Relaxed structures: P63mc CdS(10-10) on I4/mcm TlInTe2(110)

3 cells of CdS(10-10) on 2 of TlInTe2(110), with [0001] along [1-1-1]; the film is strained by +4.6% and −0.9% in the plane and −1.9% along its normal. The learned potential PET-MAD placed the film on the substrate, for up to three pairs of terminations. DFT then relaxed up to 6 Å on each side of the interface, with the rest of the substrate held and the rest of the film rigid, and the same atoms of each slab alone.

The interface (36 Cd, 16 In, 36 S, 32 Te and 16 Tl atoms), relaxed in r2SCAN+rVV10:
136
Lattice="7.0347 0 0 0.3964 12.405 0 0 0 60.48" pbc="T T F"
Tl 2.785 4.548 7.916
Tl 6.501 10.751 7.916
Te 4.48 1.542 8.298
Te 1.161 7.744 8.298
In 3.476 0.054 10.462
In 5.401 3.055 10.475
Te 1.128 3.585 10.547
Te 4.436 5.723 10.507
In 7.192 6.257 10.462
In 2.081 9.258 10.475
Te 4.844 9.787 10.547
Te 1.117 11.925 10.507
Te 4.442 1.544 12.657
Te 1.123 7.747 12.657
Tl 0.929 1.551 13.544
Tl 2.787 4.652 13.544
Tl 4.644 7.753 13.544
Tl 6.502 10.854 13.544
Te 6.304 4.652 14.385
Te 2.985 10.854 14.385
In 3.517 0 16.561
Te 6.314 0.432 16.561
Te 2.579 2.669 16.561
In 5.375 3.101 16.561
In 0.198 6.202 16.561
Te 2.994 6.635 16.561
Te 6.295 8.872 16.561
In 2.056 9.304 16.561
Te 6.304 4.652 18.738
Te 2.985 10.854 18.738
Tl 0.929 1.551 19.579
Tl 2.787 4.652 19.579
Tl 4.644 7.753 19.579
Tl 6.502 10.854 19.579
Te 4.446 1.551 20.419
Te 1.127 7.753 20.419
In 3.517 0 22.596
In 5.375 3.101 22.596
Te 1.137 3.533 22.596
Te 4.437 5.771 22.596
In 0.198 6.202 22.596
In 2.056 9.304 22.596
Te 4.852 9.736 22.596
Te 1.118 11.973 22.596
Te 4.446 1.551 24.773
Te 1.127 7.753 24.773
Tl 0.929 1.551 25.614
Tl 2.787 4.652 25.614
Tl 4.644 7.753 25.614
Tl 6.502 10.854 25.614
Te 6.299 4.654 26.397
Te 2.945 10.824 26.59
Te 6.305 0.464 28.583
In 5.353 3.156 28.606
In 0.223 6.172 28.589
Te 2.998 6.648 28.612
In 3.535 0.035 28.667
Te 2.584 2.671 28.703
Te 6.286 8.825 28.806
In 2.015 9.294 28.79
Te 6.382 4.63 30.741
Te 3.3 10.749 30.884
Tl 0.805 1.292 31.285
Tl 4.683 7.423 31.374
S 6.916 11.235 33.463
S 6.897 7.112 33.586
Cd 2.365 11.176 33.639
S 6.7 2.898 33.815
Cd 2.231 7.134 34.165
Cd 2.049 2.935 34.31
Cd 6.128 9.232 34.739
S 3.195 0.769 34.77
Cd 5.808 0.78 34.844
S 3.377 5 34.813
Cd 5.992 5.09 34.784
S 3.5 9.177 34.812
S 6.788 0.831 37.223
Cd 2.32 0.85 37.18
Cd 2.451 5.021 37.235
S 6.924 4.986 37.197
S 7.037 9.114 37.164
Cd 2.57 9.168 37.197
S 3.346 2.919 38.332
Cd 5.928 2.932 38.342
S 3.479 7.054 38.332
Cd 6.06 7.067 38.342
S 3.611 11.189 38.332
Cd 6.192 11.202 38.342
Cd 2.41 2.935 40.699
S 6.865 2.916 40.709
Cd 2.542 7.07 40.699
S 6.997 7.051 40.709
Cd 2.674 11.205 40.699
S 7.129 11.186 40.709
S 3.28 0.852 41.859
Cd 5.862 0.865 41.868
S 3.413 4.987 41.859
Cd 5.994 5 41.868
S 3.545 9.122 41.859
Cd 6.126 9.134 41.868
S 6.799 0.848 44.236
Cd 2.344 0.868 44.225
Cd 2.476 5.003 44.225
S 6.931 4.983 44.236
Cd 2.608 9.138 44.225
S 7.063 9.118 44.236
S 3.346 2.919 45.386
Cd 5.928 2.932 45.395
S 3.479 7.054 45.386
Cd 6.06 7.067 45.395
S 3.611 11.189 45.386
Cd 6.192 11.202 45.395
Cd 2.41 2.935 47.752
S 6.865 2.916 47.762
Cd 2.542 7.07 47.752
S 6.997 7.051 47.762
Cd 2.674 11.205 47.752
S 7.129 11.186 47.762
S 3.246 0.845 48.927
Cd 5.812 0.875 48.854
S 3.378 4.98 48.927
Cd 5.945 5.01 48.854
S 3.51 9.115 48.927
Cd 6.077 9.145 48.854
S 6.703 0.849 51.271
S 6.835 4.984 51.271
S 6.967 9.119 51.271
Cd 2.304 0.892 51.355
Cd 2.437 5.027 51.355
Cd 2.569 9.162 51.355
Cd 5.452 2.957 51.838
Cd 5.584 7.092 51.838
Cd 5.716 11.227 51.838
S 3.142 2.936 52.543
S 3.274 7.071 52.543
S 3.406 11.206 52.543

The strained slab of P63mc CdS(10-10) alone (36 Cd and 36 S atoms), relaxed in r2SCAN+rVV10:
72
Lattice="7.0347 0 0 0.3964 12.405 0 0 0 32" pbc="T T F"
S 6.676 2.93 6.507
S 6.807 7.064 6.506
S 6.94 11.2 6.507
Cd 1.951 2.953 7.21
Cd 2.083 7.089 7.209
Cd 2.215 11.223 7.21
Cd 5.835 0.886 7.69
Cd 5.967 5.022 7.69
Cd 6.1 9.156 7.69
S 3.199 0.845 7.776
S 3.331 4.98 7.774
S 3.464 9.115 7.775
S 6.774 0.837 10.122
S 6.907 4.971 10.121
S 7.038 9.107 10.122
Cd 2.306 0.873 10.19
Cd 2.438 5.008 10.19
Cd 2.57 9.143 10.189
S 3.357 2.913 11.283
Cd 5.939 2.926 11.292
S 3.489 7.049 11.283
Cd 6.071 7.061 11.292
S 3.622 11.184 11.283
Cd 6.203 11.196 11.292
Cd 2.421 2.93 13.649
Cd 2.553 7.065 13.649
Cd 2.685 11.2 13.649
S 6.876 2.91 13.659
S 7.008 7.045 13.659
S 7.14 11.18 13.659
S 3.291 0.846 14.809
Cd 5.872 0.859 14.819
S 3.423 4.981 14.809
Cd 6.005 4.994 14.819
S 3.555 9.116 14.809
Cd 6.137 9.129 14.819
S 6.81 0.843 17.186
Cd 2.355 0.862 17.176
Cd 2.487 4.997 17.176
S 6.942 4.978 17.186
Cd 2.619 9.132 17.176
S 7.074 9.112 17.186
S 3.357 2.913 18.336
Cd 5.939 2.926 18.346
S 3.489 7.049 18.336
Cd 6.071 7.061 18.346
S 3.622 11.184 18.336
Cd 6.203 11.196 18.346
Cd 2.421 2.93 20.703
S 6.876 2.91 20.713
S 7.008 7.045 20.713
Cd 2.553 7.065 20.703
Cd 2.685 11.2 20.703
S 7.14 11.18 20.713
Cd 5.823 0.869 21.805
Cd 5.955 5.004 21.805
Cd 6.088 9.139 21.805
S 3.257 0.839 21.878
S 3.389 4.974 21.878
S 3.521 9.109 21.878
S 6.714 0.843 24.222
S 6.846 4.978 24.222
S 6.978 9.113 24.222
Cd 2.315 0.886 24.306
Cd 2.447 5.021 24.306
Cd 2.579 9.156 24.306
Cd 5.463 2.951 24.788
Cd 5.595 7.086 24.788
Cd 5.727 11.221 24.788
S 3.153 2.93 25.494
S 3.285 7.065 25.494
S 3.417 11.2 25.494
